Relaxed point defects in MgAl2Se4 (I-4)

Each is one defect in a periodic cell, named by the atoms that it adds and removes. Nearby atoms may have rearranged, and its site needn't be the most stable one. Unless it was free, the lattice is the bulk crystal's, which may come from another functional.

Be in place of one Al atom (Al15BeMg8Se32, charge +1), loosely relaxed in r2SCAN+rVV10:
56
Lattice="-11.4583 0 0 0 -11.4583 0 -5.7292 -5.7292 10.7106" pbc="T T T"
Mg -5.709 -11.429 0.018
Mg -5.74 -5.747 0.011
Al -8.602 -2.88 0.022
Al -2.856 -2.847 0.02
Se -9.976 -9.925 1.339
Se -1.472 -7.254 1.35
Se -4.196 -4.245 1.421
Se -7.252 -1.486 1.417
Se -4.151 -9.961 1.474
Se -7.296 -7.219 1.466
Se -9.928 -4.269 1.483
Se -1.524 -1.457 1.475
Be -11.437 -8.574 2.091
Al -5.725 -8.589 2.648
Al -5.726 -2.866 2.636
Al -11.459 -2.863 2.667
Se -10.073 -12.764 3.876
Se -4.353 -12.815 3.893
Se -7.083 -10.157 3.86
Se -4.376 -7.022 3.867
Se -12.852 -4.417 3.876
Se -7.103 -4.368 3.899
Se -12.297 -9.502 4.104
Se -10.643 -7.706 4.106
Mg -8.576 -14.295 5.327
Al -5.719 -11.482 5.327
Al -5.739 -5.702 5.336
Mg -2.882 -2.884 5.333
Al -11.286 -11.445 5.424
Mg -8.49 -8.753 5.417
Mg -2.966 -8.431 5.421
Al -11.644 -5.742 5.423
Se -12.814 -12.744 6.673
Se -4.375 -10.079 6.732
Se -7.077 -7.113 6.739
Se -10.093 -4.456 6.653
Se -7.048 -12.837 6.793
Se -4.404 -4.346 6.797
Se -10.045 -10.101 6.918
Se -12.868 -7.087 6.928
Al -14.304 -11.412 8.009
Al -8.614 -5.78 8.01
Al -8.529 -11.5 8.117
Al -14.384 -5.684 8.125
Se -7.259 -15.691 9.209
Se -15.662 -12.953 9.212
Se -12.922 -15.627 9.257
Se -9.982 -13.006 9.259
Se -12.947 -9.926 9.283
Se -7.196 -9.907 9.292
Se -15.726 -7.279 9.297
Se -9.975 -7.258 9.287
Al -14.319 -14.304 10.67
Al -8.584 -14.336 10.676
Mg -17.155 -11.455 10.676
Mg -5.757 -5.724 10.675
